Relaxed structures: R-3m Ti5Al2C3(0001) on Fm-3m La(100)

5 cells of Ti5Al2C3(0001) on 3 of La(100), with [10-10] along [001]; the film is strained by +3.0% and −0.9% in the plane and −0.5% along its normal. The learned potential PET-MAD placed the film on the substrate, for up to three pairs of terminations. DFT then relaxed up to 6 Å on each side of the interface, with the rest of the substrate held and the rest of the film rigid, and the same atoms of each slab alone.

The strained slab of R-3m Ti5Al2C3(0001) alone (10 Al, 15 C and 25 Ti atoms), relaxed in r2SCAN+rVV10:
50
Lattice="3.7156 3.7156 0 -7.4313 3.7156 0 0 0 26.88" pbc="T T F"
Ti -1.496 1.455 6.59
Ti 1.476 2.198 6.589
Ti -3.726 3.685 6.59
Ti -0.753 4.427 6.59
Ti -2.983 6.658 6.59
C -3.227 1.954 7.588
C -0.254 2.698 7.589
C 2.718 3.441 7.589
C -5.456 4.184 7.589
C -2.484 4.927 7.588
Ti 0.241 0.962 8.918
Ti -1.988 3.192 8.918
Ti 0.984 3.935 8.918
Ti -4.218 5.422 8.918
Ti -1.245 6.164 8.918
C -1.491 1.459 10.193
C 1.481 2.202 10.193
C -3.721 3.688 10.193
C -0.748 4.431 10.193
C -2.978 6.661 10.193
Ti -3.222 1.958 11.256
Ti -0.25 2.701 11.256
Ti 2.723 3.444 11.256
Ti -5.452 4.188 11.256
Ti -2.479 4.931 11.256
Al 0.253 0.974 13.534
Al -1.976 3.203 13.534
Al 0.996 3.946 13.534
Al -4.206 5.432 13.534
Al -1.233 6.176 13.534
Ti -3.221 1.958 15.776
Ti -0.249 2.701 15.776
Ti 2.724 3.444 15.776
Ti -5.45 4.187 15.776
Ti -2.478 4.93 15.776
C -1.489 1.46 16.912
C 1.484 2.203 16.912
C -3.718 3.69 16.912
C -0.745 4.433 16.912
C -2.975 6.662 16.912
Ti 0.243 0.963 18.062
Ti -1.987 3.192 18.062
Ti 0.986 3.935 18.062
Ti -4.216 5.422 18.062
Ti -1.244 6.165 18.062
Al -3.233 1.942 20.283
Al -0.261 2.685 20.283
Al 2.712 3.428 20.283
Al -5.463 4.171 20.283
Al -2.49 4.915 20.283

The interface (10 Al, 15 C, 15 La and 25 Ti atoms), relaxed in r2SCAN+rVV10:
65
Lattice="3.7156 3.7156 0 -7.4313 3.7156 0 0 0 40.32" pbc="T T F"
La -3.711 3.695 6.843
La 0.005 3.695 6.843
La -3.711 7.411 6.843
La -1.851 1.846 9.192
La -5.566 5.562 9.192
La -1.851 5.562 9.192
La 0 0 11.909
La -3.716 3.716 11.909
La 0 3.716 11.909
La -1.972 1.841 14.442
La -5.657 5.482 14.426
La -1.851 5.538 14.45
La -3.729 3.738 17.025
La -0.184 3.73 17.387
La -3.754 7.224 17.357
Al -1.493 5.967 19.742
Al -2.318 2.951 19.873
Al -4.437 5.125 19.89
Al 0.132 1.433 20.018
Al 1.456 3.823 20.035
Ti -0.788 4.377 22.13
Ti -3.058 6.651 22.139
Ti -3.792 3.641 22.205
Ti -1.541 1.441 22.279
Ti 1.439 2.175 22.283
C -2.533 4.9 23.226
C -3.297 1.921 23.269
C -0.302 2.688 23.298
C 2.684 3.417 23.302
C -5.511 4.136 23.272
Ti -1.305 6.128 24.54
Ti 0.197 0.928 24.575
Ti -2.045 3.179 24.556
Ti 0.925 3.915 24.573
Ti -4.253 5.388 24.559
C -1.543 1.429 25.848
C 1.429 2.173 25.848
C -3.773 3.659 25.848
C -0.8 4.402 25.848
C -3.03 6.631 25.848
Ti -3.274 1.928 26.915
Ti -0.301 2.671 26.915
Ti 2.671 3.414 26.915
Ti -5.503 4.157 26.915
Ti -2.531 4.9 26.915
Al 0.201 0.943 29.193
Al -2.028 3.173 29.193
Al 0.944 3.916 29.193
Al -4.258 5.402 29.193
Al -1.285 6.145 29.193
Ti -3.277 1.923 31.442
Ti -0.304 2.667 31.442
Ti 2.668 3.41 31.442
Ti -5.506 4.153 31.442
Ti -2.534 4.896 31.442
C -1.546 1.425 32.583
C 1.426 2.168 32.583
C -3.775 3.655 32.583
C -0.803 4.398 32.583
C -3.032 6.627 32.583
Ti 0.184 0.928 33.706
Ti -2.045 3.157 33.706
Ti 0.927 3.901 33.706
Ti -4.275 5.387 33.706
Ti -1.302 6.13 33.706

The strained slab of R-3m Ti5Al2C3(0001) alone (10 Al, 15 C and 25 Ti atoms), relaxed in r2SCAN+rVV10:
50
Lattice="3.7156 3.7156 0 -7.4313 3.7156 0 0 0 26.88" pbc="T T F"
Al 0.06 0.861 6.574
Al -2.169 3.091 6.574
Al 0.802 3.836 6.573
Al -4.399 5.321 6.574
Al -1.427 6.062 6.573
Ti -1.662 1.374 8.809
Ti 1.31 2.118 8.807
Ti -3.892 3.604 8.808
Ti -0.919 4.346 8.809
Ti -3.149 6.575 8.809
C -3.391 1.872 9.884
C -0.419 2.615 9.884
C 2.554 3.358 9.883
C -5.62 4.101 9.884
C -2.648 4.844 9.884
Ti 0.076 0.881 11.162
Ti -2.154 3.112 11.162
Ti 0.82 3.853 11.162
Ti -4.383 5.342 11.161
Ti -1.409 6.084 11.162
C -1.656 1.377 12.449
C 1.316 2.12 12.449
C -3.885 3.606 12.449
C -0.913 4.349 12.449
C -3.142 6.578 12.449
Ti -3.387 1.875 13.515
Ti -0.414 2.618 13.515
Ti 2.558 3.361 13.515
Ti -5.616 4.104 13.515
Ti -2.643 4.847 13.515
Al 0.089 0.89 15.794
Al -2.141 3.12 15.794
Al 0.832 3.863 15.794
Al -4.37 5.349 15.794
Al -1.398 6.092 15.794
Ti -3.389 1.87 18.043
Ti -0.417 2.614 18.043
Ti 2.556 3.357 18.043
Ti -5.619 4.1 18.043
Ti -2.646 4.843 18.043
C -1.659 1.372 19.184
C 1.314 2.115 19.184
C -3.888 3.602 19.184
C -0.916 4.345 19.184
C -3.145 6.574 19.184
Ti 0.071 0.875 20.307
Ti -2.158 3.104 20.307
Ti 0.814 3.848 20.307
Ti -4.387 5.334 20.307
Ti -1.415 6.077 20.307

The interface (10 Al, 15 C, 15 La and 25 Ti atoms), relaxed in r2SCAN+rVV10:
65
Lattice="3.7156 3.7156 0 -7.4313 3.7156 0 0 0 40.32" pbc="T T F"
La -3.711 3.695 6.779
La 0.005 3.695 6.779
La -3.711 7.411 6.779
La -1.851 1.846 9.127
La -5.566 5.562 9.127
La -1.851 5.562 9.127
La 0 0 11.845
La -3.716 3.716 11.845
La 0 3.716 11.845
La -1.909 1.925 14.421
La -5.512 5.531 14.438
La -1.898 5.528 14.403
La 3.564 3.711 17.023
La -0.072 3.544 17.061
La -3.567 3.853 17.471
Al -1.434 6.145 19.723
Al 0.51 1.381 19.807
Al 1.325 4.342 19.794
Al -1.596 3.389 19.913
Al -4.18 5.878 19.882
Ti -3.085 2.195 22.072
Ti -0.073 2.948 22.116
Ti 2.877 3.712 22.11
Ti -5.313 4.422 22.075
Ti -2.353 5.153 22.11
C -1.345 1.714 23.242
C 1.642 2.444 23.244
C -3.587 3.918 23.218
C -0.604 4.676 23.237
C -2.83 6.901 23.238
Ti 0.394 1.205 24.375
Ti -4.818 2.687 24.365
Ti -1.846 3.43 24.371
Ti 1.132 4.185 24.375
Ti -4.075 5.659 24.371
Al -3.094 2.177 26.64
Al -0.121 2.92 26.64
Al 2.851 3.663 26.64
Al -5.323 4.407 26.64
Al -2.351 5.15 26.64
Ti 0.377 1.19 28.919
Ti -4.825 2.676 28.919
Ti -1.852 3.419 28.919
Ti 1.12 4.162 28.919
Ti -4.081 5.649 28.919
C -1.351 1.691 29.981
C 1.622 2.434 29.981
C -3.58 3.92 29.981
C -0.608 4.663 29.981
C -2.837 6.892 29.981
Ti -3.085 2.188 31.251
Ti -0.113 2.931 31.251
Ti 2.86 3.674 31.251
Ti -5.315 4.417 31.251
Ti -2.342 5.16 31.251
C 0.384 1.197 32.572
C -4.818 2.683 32.572
C -1.845 3.426 32.572
C 1.127 4.169 32.572
C -4.075 5.656 32.572
Ti -1.342 1.7 33.581
Ti 1.631 2.443 33.581
Ti -3.571 3.93 33.581
Ti -0.598 4.673 33.581
Ti -2.828 6.902 33.581

The strained slab of R-3m Ti5Al2C3(0001) alone (10 Al, 15 C and 25 Ti atoms), relaxed in r2SCAN+rVV10:
50
Lattice="3.7156 3.7156 0 -7.4313 3.7156 0 0 0 26.88" pbc="T T F"
Al 0.233 0.98 6.593
Al -1.996 3.21 6.594
Al 0.976 3.953 6.593
Al -4.226 5.439 6.593
Al -1.253 6.182 6.593
Ti -3.249 1.954 8.796
Ti -0.277 2.697 8.796
Ti 2.696 3.441 8.796
Ti -5.478 4.184 8.796
Ti -2.506 4.927 8.796
C -1.516 1.458 9.952
C 1.456 2.201 9.952
C -3.745 3.688 9.952
C -0.773 4.431 9.952
C -3.002 6.66 9.952
Ti 0.216 0.962 11.078
Ti -2.014 3.191 11.078
Ti 0.959 3.934 11.078
Ti -4.243 5.42 11.078
Ti -1.27 6.163 11.078
Al -3.264 1.939 13.343
Al -0.291 2.682 13.343
Al 2.681 3.425 13.343
Al -5.493 4.168 13.343
Al -2.521 4.911 13.343
Ti 0.207 0.951 15.622
Ti -2.022 3.181 15.622
Ti 0.95 3.924 15.622
Ti -4.252 5.41 15.622
Ti -1.279 6.153 15.622
C -1.521 1.452 16.684
C 1.452 2.195 16.684
C -3.75 3.681 16.684
C -0.778 4.425 16.684
C -3.007 6.654 16.684
Ti -3.256 1.949 17.955
Ti -0.283 2.693 17.955
Ti 2.689 3.436 17.955
Ti -5.485 4.179 17.955
Ti -2.512 4.922 17.955
C 0.214 0.958 19.276
C -2.016 3.188 19.276
C 0.957 3.931 19.276
C -4.245 5.417 19.276
C -1.273 6.16 19.276
Ti -1.512 1.462 20.284
Ti 1.461 2.205 20.284
Ti -3.741 3.691 20.284
Ti -0.769 4.434 20.284
Ti -2.998 6.664 20.284
